Relaxed structures from a DFT study of a free-standing (-111) film of 5 cation layers cut from monoclinic (P21/c) ZrO2; with 5 H2O taken up on each face per 44 Å² cell

They can include metastable forms, forms that only their symmetry keeps from distorting, and reference structures, such as a clean host or a free molecule. Many lattices were held, and may come from another functional. Learned potentials proposed many of the starting structures, and made any amorphous part.

A film (20 H, 50 O and 20 Zr atoms), relaxed in r2SCAN+rVV10:
90
Lattice="6.7597 0 0 3.2553 6.5656 0 0 0 36.1" pbc="T T F"
H 4.986 3.135 7.005
O 5.385 3.118 7.878
H 7.165 2.808 8.183
H 4.915 3.846 8.415
O 8.093 2.691 8.458
H 5.083 1.741 8.758
H 3.382 5.258 8.764
H 1.839 1.35 9.081
H 8.227 3.387 9.149
O 4.158 4.936 9.235
H 5.024 6.298 9.328
H 3.946 0.824 9.359
O 4.921 0.991 9.389
O 2.281 0.571 9.564
H 8.307 5.423 9.958
O 8.412 4.543 10.352
O 5.617 3.54 10.975
O 0.157 0.16 11.252
Zr 3.691 4.504 11.325
O 3.324 2.467 11.395
Zr 5.41 1.552 11.607
O 7.257 6.557 11.8
Zr 2.058 0.907 11.854
Zr 7.072 4.516 12.103
O 7.398 2.369 12.426
O 5.151 5.419 12.619
O 2.317 4.626 12.932
O 5.161 1.905 13.617
O 2.353 1.138 13.999
O 6.884 4.286 14.236
Zr 7.125 2.066 14.542
O 0.172 0.03 14.707
Zr 5.377 5.692 14.822
Zr 8.884 5.017 14.933
O 4.074 4.118 15.079
Zr 3.869 2.08 15.22
O 7.37 6.442 15.551
O 1.886 2.997 15.738
O 5.818 2.22 16.121
O 5.18 6.096 16.815
O 9.126 5.288 17.184
O 3.638 1.862 17.376
Zr 7.147 6.212 17.702
O 6.935 4.173 17.85
Zr 2.137 3.276 17.965
Zr 5.623 2.607 18.135
O 7.583 1.709 18.25
Zr 3.864 6.237 18.397
O 4.12 4.021 18.723
O 5.391 0.595 18.916
O 5.832 6.352 19.285
O 1.939 3.664 19.978
O 5.871 2.886 20.361
O 3.642 6.007 20.549
Zr 3.888 3.804 20.879
O 3.682 1.766 21.019
Zr 5.631 0.867 21.166
Zr 2.378 0.193 21.277
O 7.585 5.854 21.393
Zr 7.392 3.82 21.557
O 0.872 1.598 21.862
O 5.404 4.746 22.1
O 2.597 3.978 22.482
O 5.439 1.26 23.167
O 2.606 0.466 23.48
O 7.119 3.516 23.672
Zr 0.684 1.369 23.995
Zr 5.699 4.978 24.245
O 3.755 5.894 24.298
Zr 2.347 4.333 24.492
O 4.433 3.418 24.705
Zr 4.065 1.381 24.773
O 7.6 5.725 24.847
O 2.14 2.345 25.123
O 6.105 1.341 25.747
H 6.21 0.461 26.141
O 5.476 5.318 26.535
O 2.837 4.898 26.709
H 3.812 5.065 26.738
H 5.989 6.157 26.771
O 3.6 0.951 26.864
H 6.294 2.501 26.945
H 5.92 4.539 27.015
H 4.376 0.629 27.334
H 2.676 4.149 27.341
O 6.43 3.199 27.634
H 2.846 2.043 27.684
H 7.358 3.081 27.91
O 2.377 2.772 28.221
H 2.773 2.753 29.095

A film (20 H, 50 O and 20 Zr atoms), relaxed in r2SCAN+rVV10:
90
Lattice="6.7597 0 0 3.2553 6.5656 0 0 0 36.2" pbc="T T F"
H 5.755 2.885 6.981
O 5.852 2.847 7.936
H 6.845 2.859 8.114
O 1.641 2.92 8.517
H 3.241 4.085 8.731
H 5.151 1.506 8.86
H 1.904 2.051 8.926
H 4.779 3.975 8.908
O 3.998 4.503 9.186
H 8.288 3.515 9.312
H 4.965 6.554 9.386
H 3.841 0.798 9.509
O 4.846 0.899 9.566
O 2.298 0.64 9.787
H 8.35 5.461 10.125
O 8.408 4.569 10.511
O 5.61 3.539 11.096
O 0.141 0.076 11.329
Zr 3.665 4.476 11.523
O 3.348 2.44 11.558
Zr 5.404 1.522 11.739
Zr 2.057 0.864 11.92
O 7.277 6.529 12.02
Zr 7.061 4.49 12.243
O 7.386 2.315 12.521
O 5.139 5.396 12.76
O 2.326 4.545 13.085
O 5.17 1.909 13.745
O 2.348 1.126 14.143
O 6.885 4.262 14.365
Zr 7.135 2.04 14.665
O 0.163 0.003 14.815
Zr 5.378 5.683 14.952
Zr 8.88 4.998 15.087
O 4.079 4.103 15.233
Zr 3.869 2.064 15.344
O 7.369 6.422 15.681
O 1.883 2.983 15.877
O 5.828 2.179 16.251
O 5.174 6.1 16.943
O 9.124 5.277 17.312
O 3.639 1.848 17.504
Zr 7.143 6.203 17.833
O 6.933 4.162 17.967
Zr 2.137 3.261 18.093
Zr 5.624 2.594 18.257
O 7.584 1.7 18.394
Zr 3.862 6.227 18.528
O 4.119 4.011 18.848
O 5.39 0.582 19.044
O 5.831 6.335 19.415
O 1.938 3.662 20.104
O 5.87 2.877 20.487
O 3.641 5.999 20.678
Zr 3.889 3.795 21.004
O 3.68 1.757 21.142
Zr 5.63 0.858 21.294
Zr 2.377 0.185 21.405
O 7.584 5.846 21.522
Zr 7.39 3.812 21.68
O 0.871 1.59 21.989
O 5.403 4.738 22.226
O 2.596 3.969 22.607
O 5.438 1.252 23.294
O 2.605 0.458 23.606
O 7.118 3.508 23.797
Zr 0.683 1.362 24.122
Zr 5.699 4.969 24.371
O 3.754 5.886 24.423
Zr 2.347 4.325 24.615
O 4.432 3.41 24.831
Zr 4.064 1.373 24.901
O 7.599 5.717 24.973
O 2.139 2.337 25.249
O 6.103 1.333 25.874
H 6.207 0.453 26.267
O 5.475 5.304 26.662
O 2.834 4.888 26.834
H 3.809 5.053 26.865
H 5.987 6.143 26.899
O 3.595 0.943 26.991
H 6.279 2.489 27.082
H 5.912 4.525 27.147
H 4.37 0.623 27.464
H 2.669 4.139 27.466
H 2.834 2.035 27.81
O 6.41 3.182 27.778
H 7.34 3.067 28.051
O 2.365 2.763 28.346
H 2.766 2.747 29.219

A film (20 H, 50 O and 20 Zr atoms), relaxed in r2SCAN+rVV10:
90
Lattice="6.7597 0 0 3.2553 6.5656 0 0 0 36.4" pbc="T T F"
H 5.761 2.893 7.012
O 5.859 2.855 7.967
H 6.853 2.868 8.144
O 1.648 2.93 8.541
H 3.247 4.096 8.753
H 5.157 1.515 8.886
H 4.785 3.986 8.933
H 1.911 2.061 8.951
O 4.003 4.516 9.206
H 8.295 3.526 9.336
H 4.97 6.563 9.408
H 3.845 0.807 9.533
O 4.85 0.907 9.591
O 2.303 0.649 9.809
H 8.353 5.475 10.146
O 8.412 4.583 10.532
O 5.612 3.551 11.118
O 0.144 0.089 11.352
Zr 3.668 4.489 11.544
O 3.35 2.452 11.577
Zr 5.406 1.535 11.763
Zr 2.06 0.878 11.942
O 7.28 6.542 12.046
Zr 7.063 4.502 12.264
O 7.388 2.328 12.543
O 5.142 5.408 12.781
O 2.329 4.555 13.107
O 5.171 1.926 13.768
O 2.349 1.14 14.164
O 6.887 4.273 14.386
Zr 7.136 2.053 14.689
O 0.164 0.014 14.83
Zr 5.38 5.696 14.971
Zr 8.882 5.01 15.108
O 4.082 4.117 15.26
Zr 3.869 2.076 15.366
O 7.369 6.435 15.699
O 1.885 2.995 15.899
O 5.83 2.183 16.273
O 5.174 6.122 16.961
O 9.124 5.293 17.332
O 3.639 1.862 17.527
Zr 7.143 6.216 17.852
O 6.929 4.173 17.97
Zr 2.134 3.275 18.12
Zr 5.621 2.612 18.277
O 7.585 1.714 18.428
Zr 3.864 6.238 18.545
O 4.115 4.025 18.87
O 5.389 0.595 19.064
O 5.834 6.332 19.436
O 1.924 3.705 20.123
O 5.868 2.892 20.498
O 3.638 6.018 20.698
Zr 3.884 3.811 21.031
O 3.67 1.77 21.137
Zr 5.629 0.877 21.288
Zr 2.371 0.192 21.426
O 7.588 5.873 21.566
Zr 7.377 3.835 21.709
O 0.864 1.613 22.01
O 5.403 4.748 22.234
O 2.582 3.96 22.63
O 5.422 1.331 23.29
O 2.609 0.478 23.616
O 7.124 3.559 23.854
Zr 0.687 1.384 24.132
O 3.727 5.91 24.352
Zr 5.693 5.008 24.455
Zr 2.346 4.351 24.635
O 4.401 3.434 24.82
Zr 4.082 1.398 24.853
O 7.608 5.797 25.045
O 2.139 2.335 25.279
O 6.1 1.305 25.864
H 6.158 0.412 26.25
O 5.45 5.236 26.589
O 2.902 4.975 26.807
H 3.908 5.076 26.865
H 6.038 5.888 26.989
H 6.217 2.359 27.063
O 3.75 1.37 27.19
H 5.843 3.823 27.449
H 2.968 1.898 27.467
H 2.597 4.367 27.513
H 4.506 1.788 27.645
O 6.105 2.954 27.858
H 7.661 3.013 28.257
O 1.895 3.024 28.433
H 1.994 2.985 29.388
